Relaxed structures: Pnma NiSi(111) on P63/mmc TaS2(0001)

2 cells of NiSi(111) on 8 of TaS2(0001), with [01-1] along [11-20]; the film is strained by +2.6% and −1.8% in the plane and +0.0% along its normal. The learned potential PET-MAD placed the film on the substrate, for up to three pairs of terminations. DFT then relaxed up to 6 Å on each side of the interface, with the rest of the substrate held and the rest of the film rigid, and the same atoms of each slab alone.

The interface (40 Ni, 32 S, 40 Si and 16 Ta atoms), relaxed in r2SCAN+rVV10:
128
Lattice="-6.6439 0 0 3.322 -11.5076 0 0 0 35.84" pbc="T T F"
S -3.327 -9.584 6.884
S -0.005 -9.584 6.884
S -1.666 -6.707 6.884
S 1.656 -6.707 6.884
S -3.327 -3.83 6.884
S -0.005 -3.83 6.884
S -4.988 -0.953 6.884
S -1.666 -0.953 6.884
Ta -0.003 -11.5 8.444
Ta 3.319 -11.5 8.444
Ta -1.664 -8.623 8.444
Ta 1.658 -8.623 8.444
Ta -3.325 -5.746 8.444
Ta -0.003 -5.746 8.444
Ta -4.986 -2.869 8.444
Ta -1.664 -2.869 8.444
S -3.323 -9.579 9.989
S -0.001 -9.579 9.989
S -1.662 -6.702 9.989
S 1.66 -6.702 9.989
S -3.323 -3.825 9.989
S -0.001 -3.825 9.989
S -4.984 -0.948 9.989
S -1.662 -0.948 9.989
S -4.959 -4.804 12.849
S 1.643 -10.482 12.918
S -1.633 -4.779 12.933
S 0.001 -1.855 12.926
S -1.657 -10.525 12.958
S -3.303 -7.662 12.986
S 0 -7.659 12.979
S -3.297 -1.844 12.962
Ta -4.96 -2.93 14.397
Ta 0.026 -11.406 14.519
Ta 3.279 -11.396 14.474
Ta -1.653 -8.655 14.512
Ta 1.666 -8.63 14.503
Ta -3.332 -5.694 14.46
Ta 0.063 -5.691 14.473
Ta -1.647 -2.874 14.468
S 0.049 -1.864 15.894
S -4.937 -4.751 16.03
S -1.624 -4.833 16.044
S -3.363 -1.887 15.975
S -1.706 -10.571 16.128
S 1.66 -10.511 16.12
S -3.278 -7.58 16.083
S -0.013 -7.584 16.054
Ni 1.603 -8.448 17.402
Ni -1.575 -7.958 17.701
Ni -0.58 -2.515 17.779
Ni -3.236 -2.167 18.077
Si -1.737 -5.769 18.338
Ni -1.916 -10.467 18.481
Si -3.262 -0.048 18.594
Si 1.562 -6.59 18.804
Ni -3.804 -4.708 18.796
Si -5.218 -2.893 18.804
Si -3.327 -8.643 18.919
Si -0.023 -0.695 18.872
Si -0.029 -9.058 19.028
Ni 1.911 -10.377 19.092
Ni 0.153 -4.69 19.106
Si -1.87 -3.492 19.305
Ni -0.43 -6.967 19.945
Ni -1.955 -1.232 20.008
Ni -4.72 -1.038 20.12
Ni -3.117 -6.764 20.181
Si -1.719 -10.322 20.845
Si -3.406 -4.579 21.01
Ni -3.672 -9.095 21.176
Ni -5.347 -3.375 21.169
Si 1.623 -10.901 21.325
Si 1.546 -7.21 21.304
Si -0.08 -5.161 21.325
Si -0.04 -1.464 21.345
Ni 0.209 -9.028 21.407
Ni -1.446 -3.258 21.537
Si -1.76 -7.848 21.67
Si -3.423 -2.077 21.678
Ni -0.38 -11.36 22.404
Ni -2.044 -5.639 22.443
Ni -3.107 -11.135 22.695
Ni -4.795 -5.404 22.711
Si -3.402 -8.935 23.438
Si -5.063 -3.181 23.438
Ni 1.28 -7.737 23.639
Ni -0.381 -1.983 23.639
Si -0.083 -9.541 23.784
Si -0.113 -5.849 23.827
Si -1.744 -3.787 23.784
Si -1.774 -0.095 23.827
Ni -1.475 -7.654 23.972
Ni -3.136 -1.9 23.972
Si -3.436 -6.455 24.172
Si -5.097 -0.701 24.172
Ni -2.048 -9.997 24.916
Ni -3.709 -4.243 24.916
Ni 1.847 -9.771 25.144
Ni 0.186 -4.017 25.144
Si 1.584 -7.573 25.934
Si -0.077 -1.819 25.934
Ni -0.38 -6.382 26.074
Ni -2.041 -0.628 26.074
Si -0.116 -10.241 26.3
Si -1.724 -8.17 26.289
Si -1.777 -4.487 26.3
Si -3.385 -2.417 26.289
Ni -3.153 -6.276 26.466
Ni -4.814 -0.522 26.466
Si -3.474 -10.855 26.615
Si -5.135 -5.101 26.615
Ni -3.699 -8.633 27.369
Ni -5.359 -2.879 27.369
Ni 0.2 -8.409 27.672
Ni -1.461 -2.655 27.672
Si -0.052 -6.296 28.447
Si -1.713 -0.542 28.447
Ni -0.316 -10.703 28.56
Ni -1.977 -4.949 28.56
Ni -2.978 -10.797 28.788
Si -1.783 -8.847 28.814
Si -3.148 -6.83 28.824
Ni -4.639 -5.043 28.788
Si -3.444 -3.093 28.814
Si -4.809 -1.076 28.824
Si 1.664 -9.676 28.979
Si 0.004 -3.922 28.979

The strained slab of Pnma NiSi(111) alone (40 Ni and 40 Si atoms), relaxed in r2SCAN+rVV10:
80
Lattice="-6.6439 0 0 3.322 -11.5076 0 0 0 25.6" pbc="T T F"
Ni 1.061 -8.261 7.193
Ni -0.6 -2.508 7.193
Ni -1.576 -7.926 7.549
Ni -3.237 -2.173 7.549
Si -0.086 -11.501 7.841
Si -1.747 -5.747 7.841
Si -3.591 -8.573 8.113
Si -5.253 -2.819 8.113
Si 1.564 -6.425 8.226
Si -0.097 -0.671 8.226
Ni -2.133 -10.355 8.292
Ni -3.794 -4.601 8.292
Ni 1.818 -10.388 8.54
Ni 0.157 -4.634 8.54
Si -0.183 -9.211 8.707
Si -1.844 -3.457 8.707
Ni -0.363 -6.937 9.449
Ni -2.024 -1.183 9.45
Ni -3.105 -6.766 9.569
Ni -4.766 -1.013 9.569
Si -1.717 -10.345 10.466
Si -3.378 -4.592 10.466
Ni -3.653 -9.09 10.568
Ni -5.314 -3.336 10.568
Si 1.618 -10.884 10.766
Si 1.59 -7.192 10.756
Si -0.043 -5.13 10.766
Si -0.071 -1.438 10.756
Ni 0.218 -8.99 10.964
Ni -1.443 -3.237 10.964
Si -1.771 -7.81 11.11
Si -3.432 -2.057 11.11
Ni -0.348 -11.37 11.907
Ni -2.009 -5.616 11.907
Ni -3.11 -11.134 12.171
Ni -4.771 -5.38 12.171
Si -3.378 -8.926 12.89
Si -5.039 -3.173 12.89
Ni 1.304 -7.728 13.09
Ni -0.357 -1.975 13.09
Si -0.059 -9.532 13.235
Si -1.72 -3.779 13.235
Si -0.089 -5.841 13.278
Si -1.75 -0.087 13.278
Ni -1.451 -7.646 13.423
Ni -3.112 -1.892 13.423
Si -3.412 -6.447 13.623
Si -5.073 -0.693 13.623
Ni -2.024 -9.988 14.367
Ni -3.685 -4.234 14.367
Ni 1.871 -9.762 14.595
Ni 0.21 -4.009 14.595
Si 1.608 -7.564 15.385
Si -0.053 -1.811 15.385
Ni -0.356 -6.374 15.525
Ni -2.018 -0.62 15.525
Si -1.7 -8.162 15.74
Si -3.361 -2.408 15.74
Si -0.092 -10.232 15.752
Si -1.753 -4.479 15.752
Ni -3.129 -6.268 15.917
Ni -4.79 -0.514 15.917
Si -3.45 -10.847 16.066
Si -5.111 -5.093 16.066
Ni -3.675 -8.624 16.82
Ni -5.336 -2.871 16.82
Ni 0.224 -8.4 17.123
Ni -1.437 -2.647 17.123
Si -0.028 -6.288 17.898
Si -1.689 -0.534 17.898
Ni -0.292 -10.694 18.011
Ni -1.953 -4.94 18.011
Ni -2.954 -10.788 18.239
Ni -4.615 -5.035 18.239
Si -1.759 -8.839 18.265
Si -3.125 -6.821 18.275
Si -3.42 -3.085 18.265
Si -4.785 -1.067 18.275
Si 1.688 -9.668 18.43
Si 0.027 -3.914 18.43

The interface (40 Ni, 32 S, 40 Si and 16 Ta atoms), relaxed in r2SCAN+rVV10:
128
Lattice="-6.6439 0 0 3.322 -11.5076 0 0 0 35.84" pbc="T T F"
S -3.327 -9.584 6.806
S -0.005 -9.584 6.806
S -1.666 -6.707 6.806
S 1.656 -6.707 6.806
S -3.327 -3.83 6.806
S -0.005 -3.83 6.806
S -4.988 -0.953 6.806
S -1.666 -0.953 6.806
Ta -0.003 -11.5 8.366
Ta 3.319 -11.5 8.366
Ta -1.664 -8.623 8.366
Ta 1.658 -8.623 8.366
Ta -3.325 -5.746 8.366
Ta -0.003 -5.746 8.366
Ta -4.986 -2.869 8.366
Ta -1.664 -2.869 8.366
S -3.323 -9.579 9.911
S -0.001 -9.579 9.911
S -1.662 -6.702 9.911
S 1.66 -6.702 9.911
S -3.323 -3.825 9.911
S -0.001 -3.825 9.911
S -4.984 -0.948 9.911
S -1.662 -0.948 9.911
S -1.714 -10.577 12.833
S 1.631 -10.58 12.841
S -3.326 -7.697 12.837
S -0.03 -7.634 12.832
S -4.994 -4.758 12.804
S -1.655 -4.785 12.844
S -3.377 -1.918 12.884
S -0.022 -1.913 12.858
Ta 1.599 -8.664 14.333
Ta -3.361 -5.734 14.317
Ta -0.054 -11.472 14.385
Ta -1.642 -8.686 14.369
Ta 0.048 -5.71 14.379
Ta -5.042 -2.912 14.421
Ta -1.672 -2.857 14.364
Ta -0.045 -0.003 14.412
S -3.343 -7.688 15.828
S 0.024 -7.626 15.91
S -1.7 -4.823 15.886
S -3.372 -1.873 15.94
S -1.702 -10.569 15.984
S 1.603 -10.531 15.998
S -4.925 -4.825 15.991
S -0.074 -1.89 15.986
Ni -1.861 -2.082 17.61
Ni -3.653 -7.811 17.915
Si -1.982 -4.316 18.143
Si -3.697 -9.977 18.228
Si 0.859 -7.218 18.224
Ni 0.963 -11.121 18.429
Ni -4.136 -5.361 18.438
Si -3.918 -1.484 18.396
Ni -1.743 -11.067 18.561
Si -5.35 -3.464 18.623
Si -0.346 -9.246 18.669
Si -2.011 -6.66 18.875
Ni -0.122 -5.373 18.916
Si -0.36 -0.891 18.871
Ni -2.303 -8.831 19.74
Ni -0.657 -3.046 19.688
Ni 1.63 -8.968 19.829
Ni -3.346 -3.259 19.831
Si 1.323 -11.195 20.647
Si -3.687 -5.45 20.645
Ni -3.957 -0.934 20.846
Ni 1.018 -6.67 20.896
Si -2 -10.672 20.983
Si -0.334 -8.574 21.079
Si -0.343 -4.856 21.092
Si -5.32 -2.817 21.058
Ni -1.725 -6.758 21.182
Ni -0.073 -1.029 21.205
Si -3.717 -7.932 21.387
Si -2.054 -2.198 21.379
Ni 2.679 -10.173 22.145
Ni -2.343 -4.418 22.154
Ni -0.083 -10.424 22.419
Ni -5.064 -4.652 22.424
Si 1.295 -6.865 23.152
Si -3.688 -1.111 23.152
Ni -0.667 -8.063 23.352
Ni -5.65 -2.309 23.352
Si -2.06 -9.95 23.54
Si -2.03 -6.259 23.497
Si -0.399 -4.197 23.54
Si -0.369 -0.505 23.497
Ni -3.422 -8.145 23.685
Ni -1.761 -2.392 23.685
Si 1.26 -9.344 23.885
Si -3.723 -3.59 23.885
Ni -3.997 -5.796 24.611
Ni -2.336 -0.042 24.611
Ni -0.109 -6.03 24.864
Ni -5.092 -0.276 24.864
Si -0.346 -8.23 25.64
Si -5.329 -2.477 25.64
Ni -2.325 -9.424 25.815
Ni -0.664 -3.67 25.815
Si 2.902 -11.299 25.978
Si -3.677 -7.626 25.991
Si -2.081 -5.545 25.978
Si -2.016 -1.872 25.991
Ni 1.549 -9.51 26.191
Ni -3.434 -3.756 26.191
Si -0.428 -10.712 26.318
Si 1.233 -4.958 26.318
Ni 1.014 -7.144 27.093
Ni -3.969 -1.39 27.093
Ni -1.734 -7.344 27.303
Ni -0.073 -1.59 27.303
Ni 2.773 -10.814 28.237
Si -1.984 -9.504 28.171
Ni -2.21 -5.06 28.237
Si -0.323 -3.75 28.171
Ni 0.112 -10.705 28.467
Si -3.681 -6.883 28.476
Ni -4.871 -4.951 28.467
Si -2.02 -1.129 28.476
Si 1.701 -8.919 28.633
Si -3.282 -3.166 28.633
Si -0.25 -6.115 28.791
Si -5.233 -0.362 28.791
Ni -0.346 -8.304 29.075
Ni -5.329 -2.55 29.075

The strained slab of Pnma NiSi(111) alone (40 Ni and 40 Si atoms), relaxed in r2SCAN+rVV10:
80
Lattice="-6.6439 0 0 3.322 -11.5076 0 0 0 25.6" pbc="T T F"
Ni -3.721 -7.894 7.2
Ni -2.06 -2.14 7.2
Si 2.843 -10.082 7.462
Si -2.14 -4.328 7.462
Si 0.887 -7.243 7.677
Si -4.096 -1.49 7.677
Ni 0.812 -11.229 7.844
Si -0.388 -9.302 7.803
Ni -4.171 -5.475 7.844
Si -5.37 -3.548 7.803
Ni -1.852 -11.118 8.077
Si -2.094 -6.673 8.119
Ni -0.191 -5.364 8.077
Si -0.433 -0.919 8.119
Ni -2.331 -8.839 8.989
Ni -0.67 -3.085 8.989
Ni 1.571 -9.05 9.182
Ni -3.412 -3.296 9.183
Si 1.311 -11.228 9.988
Si -3.671 -5.474 9.988
Ni 1.005 -6.69 10.12
Ni -3.978 -0.936 10.12
Si -2.011 -10.646 10.32
Si -0.389 -8.588 10.314
Si -0.35 -4.892 10.32
Si -5.372 -2.834 10.314
Ni -1.752 -6.785 10.486
Ni -0.092 -1.031 10.486
Si -3.737 -7.961 10.662
Si -2.076 -2.208 10.662
Ni 2.661 -10.173 11.449
Ni -2.322 -4.419 11.449
Ni -0.088 -10.404 11.709
Ni -5.071 -4.65 11.709
Si 1.297 -6.859 12.432
Si -3.686 -1.106 12.432
Ni -0.665 -8.057 12.633
Ni -5.648 -2.304 12.633
Si -2.057 -9.945 12.821
Si -2.028 -6.253 12.778
Si -0.397 -4.191 12.821
Si -0.367 -0.5 12.778
Ni -3.42 -8.14 12.966
Ni -1.759 -2.386 12.966
Si 1.263 -9.339 13.166
Si -3.72 -3.585 13.166
Ni -3.995 -5.791 13.891
Ni -2.334 -0.037 13.891
Ni -0.107 -6.025 14.145
Ni -5.089 -0.271 14.145
Si -0.344 -8.225 14.921
Si -5.327 -2.471 14.921
Ni -2.323 -9.419 15.095
Ni -0.662 -3.665 15.095
Si 2.905 -11.294 15.258
Si -3.675 -7.621 15.272
Si -2.079 -5.54 15.258
Si -2.014 -1.867 15.272
Ni 1.551 -9.505 15.471
Ni -3.432 -3.751 15.471
Si -0.426 -10.707 15.598
Si 1.235 -4.953 15.598
Ni 1.016 -7.138 16.373
Ni -3.967 -1.385 16.373
Ni -1.732 -7.339 16.584
Ni -0.071 -1.585 16.584
Ni 2.775 -10.809 17.517
Si -1.982 -9.499 17.451
Ni -2.208 -5.055 17.517
Si -0.321 -3.745 17.451
Ni 0.114 -10.7 17.747
Ni -4.869 -4.946 17.747
Si -3.679 -6.877 17.757
Si -2.018 -1.124 17.757
Si 1.703 -8.914 17.913
Si -3.28 -3.16 17.913
Si -0.248 -6.11 18.072
Si -5.231 -0.356 18.072
Ni -0.344 -8.299 18.356
Ni -5.327 -2.545 18.356

The interface (40 Ni, 32 S, 40 Si and 16 Ta atoms), relaxed in r2SCAN+rVV10:
128
Lattice="-6.6439 0 0 3.322 -11.5076 0 0 0 35.84" pbc="T T F"
S -3.327 -9.584 6.639
S -0.005 -9.584 6.639
S -1.666 -6.707 6.639
S 1.656 -6.707 6.639
S -3.327 -3.83 6.639
S -0.005 -3.83 6.639
S -4.988 -0.953 6.639
S -1.666 -0.953 6.639
Ta -0.003 -11.5 8.199
Ta 3.319 -11.5 8.199
Ta -1.664 -8.623 8.199
Ta 1.658 -8.623 8.199
Ta -3.325 -5.746 8.199
Ta -0.003 -5.746 8.199
Ta -4.986 -2.869 8.199
Ta -1.664 -2.869 8.199
S -3.323 -9.579 9.744
S -0.001 -9.579 9.744
S -1.662 -6.702 9.744
S 1.66 -6.702 9.744
S -3.323 -3.825 9.744
S -0.001 -3.825 9.744
S -4.984 -0.948 9.744
S -1.662 -0.948 9.744
S -3.272 -7.663 12.621
S -1.686 -10.554 12.719
S 1.63 -10.557 12.701
S 0.052 -7.664 12.657
S -1.597 -4.756 12.671
S -4.901 -4.749 12.696
S -3.329 -1.903 12.702
S -0.027 -1.913 12.705
Ta -1.655 -8.591 14.193
Ta 1.732 -8.606 14.18
Ta -3.216 -5.777 14.182
Ta 0.074 -5.729 14.16
Ta -4.981 -2.829 14.228
Ta -3.354 0.001 14.249
Ta -0.054 -0.019 14.233
Ta -1.661 -2.857 14.266
S 0.101 -7.627 15.699
S -1.75 -10.51 15.778
S 1.641 -10.511 15.809
S -3.241 -7.636 15.77
S -4.839 -4.777 15.767
S -1.552 -4.844 15.769
S -3.391 -1.893 15.803
S -0.067 -1.902 15.866
Si -2.326 -10.286 17.94
Si -4.234 -4.513 17.944
Si 0.595 -7.427 17.964
Si -0.97 -5.285 18.043
Si 0.968 -11.099 18.117
Ni 2.216 -9.198 18.108
Si -1.069 -1.633 18.098
Ni 0.363 -3.392 18.248
Si -4.154 -2.092 18.268
Si -2.343 -7.844 18.36
Ni -0.438 -9.243 18.556
Ni -2.301 -3.434 18.572
Ni -2.786 -5.796 19.296
Ni 1.064 -5.66 19.334
Ni -4.29 -0.057 19.276
Ni 2.916 -11.338 19.447
Si 2.567 -9.106 20.293
Si 0.943 -3.408 20.346
Ni 0.579 -7.903 20.524
Ni -0.988 -2.171 20.471
Si -0.757 -9.742 20.719
Si -0.803 -6.014 20.664
Si -2.396 -3.994 20.726
Ni -3.744 -2.103 20.727
Si -2.364 -0.275 20.676
Ni -2.159 -7.825 20.796
Si -4.171 -6.619 20.961
Si -5.705 -0.878 20.979
Ni -2.746 -10.166 21.792
Ni -4.386 -4.415 21.834
Ni 1.185 -9.935 22.046
Ni -0.479 -4.183 22.053
Si -0.744 -1.956 22.749
Si 0.905 -7.712 22.773
Ni -1.063 -6.53 22.982
Ni -2.724 -0.777 22.982
Si -2.425 -8.335 23.127
Si -4.086 -2.581 23.127
Si -0.794 -10.396 23.17
Si -2.455 -4.643 23.17
Ni -3.817 -6.448 23.315
Ni -5.478 -0.694 23.315
Si 2.526 -11.003 23.515
Si 0.865 -5.249 23.515
Ni 2.256 -8.796 24.236
Ni 0.595 -3.042 24.236
Ni -0.509 -8.559 24.494
Ni -2.17 -2.805 24.494
Si -0.742 -6.368 25.277
Si -2.403 -0.614 25.277
Ni -1.063 -10.924 25.451
Ni -2.724 -5.17 25.451
Si -2.479 -9.048 25.613
Si -4.088 -6.97 25.631
Si -4.14 -3.294 25.613
Si -5.749 -1.216 25.631
Ni 2.804 -10.839 25.82
Ni 1.143 -5.085 25.82
Si 0.854 -9.606 25.925
Si -0.807 -3.852 25.925
Ni 0.611 -7.418 26.793
Ni -1.05 -1.665 26.793
Ni -2.129 -7.25 26.925
Ni -3.79 -1.496 26.925
Si -0.656 -10.747 27.725
Si -2.317 -4.993 27.725
Ni -2.639 -9.551 27.851
Ni -4.3 -3.797 27.851
Ni 1.314 -9.588 28.103
Si -4.066 -7.748 28.123
Ni -0.347 -3.834 28.103
Si -5.727 -1.995 28.123
Si 2.771 -11.379 28.241
Si 1.11 -5.625 28.241
Si -0.724 -8.417 28.487
Si -2.385 -2.663 28.487
Ni -0.885 -6.258 28.85
Ni -2.546 -0.504 28.85
Ni -3.581 -5.952 29.236
Ni -5.242 -0.198 29.236

The strained slab of Pnma NiSi(111) alone (40 Ni and 40 Si atoms), relaxed in r2SCAN+rVV10:
80
Lattice="-6.6439 0 0 3.322 -11.5076 0 0 0 25.6" pbc="T T F"
Si -2.487 -10.3 7.099
Si -4.147 -4.546 7.099
Si 0.965 -11.154 7.307
Si 0.694 -7.436 7.33
Si -0.696 -5.4 7.307
Si -0.967 -1.682 7.33
Ni 2.141 -9.212 7.36
Ni 0.48 -3.458 7.36
Ni -0.51 -9.284 7.598
Ni -2.171 -3.53 7.598
Si -2.489 -7.939 7.656
Si -4.151 -2.186 7.655
Ni -2.682 -5.832 8.453
Ni -4.343 -0.078 8.453
Ni 2.878 -11.349 8.745
Ni 1.217 -5.596 8.745
Si 2.628 -9.134 9.514
Si 0.967 -3.38 9.514
Ni 0.638 -7.943 9.69
Ni -1.023 -2.189 9.69
Si -0.733 -9.748 9.826
Si -0.76 -6.029 9.841
Si -2.394 -3.994 9.826
Si -2.421 -0.275 9.841
Ni -2.105 -7.834 10.046
Ni -3.766 -2.08 10.046
Si -4.073 -6.649 10.192
Si -5.734 -0.895 10.192
Ni -2.69 -10.202 11.003
Ni -4.351 -4.448 11.003
Ni 1.216 -9.976 11.231
Ni -0.445 -4.222 11.231
Si 0.947 -7.761 11.957
Si -0.714 -2.007 11.957
Ni -1.02 -6.565 12.175
Ni -2.681 -0.812 12.175
Si -2.383 -8.369 12.32
Si -4.044 -2.615 12.32
Si -0.752 -10.431 12.363
Si -2.413 -4.678 12.363
Ni -3.775 -6.483 12.508
Ni -5.436 -0.729 12.508
Si 2.568 -11.038 12.707
Si 0.907 -5.284 12.707
Ni 2.298 -8.831 13.428
Ni 0.637 -3.077 13.428
Ni -0.466 -8.593 13.686
Ni -2.127 -2.84 13.686
Si -0.7 -6.403 14.469
Si -2.361 -0.649 14.469
Ni -1.021 -10.959 14.643
Ni -2.682 -5.205 14.643
Si -2.437 -9.083 14.805
Si -4.045 -7.004 14.823
Si -4.098 -3.329 14.805
Si -5.706 -1.251 14.823
Ni 2.846 -10.873 15.013
Ni 1.185 -5.12 15.013
Si 0.896 -9.641 15.117
Si -0.765 -3.887 15.117
Ni 0.654 -7.453 15.985
Ni -1.007 -1.699 15.985
Ni -2.086 -7.285 16.118
Ni -3.747 -1.531 16.118
Si -0.614 -10.782 16.918
Si -2.275 -5.028 16.918
Ni -2.597 -9.586 17.043
Ni -4.258 -3.832 17.043
Ni 1.356 -9.623 17.296
Si -4.023 -7.783 17.315
Ni -0.305 -3.869 17.296
Si -5.684 -2.029 17.315
Si 2.813 -11.414 17.433
Si 1.152 -5.66 17.433
Si -0.682 -8.452 17.68
Si -2.342 -2.698 17.68
Ni -0.842 -6.293 18.042
Ni -2.503 -0.539 18.042
Ni -3.539 -5.986 18.428
Ni -5.2 -0.233 18.428
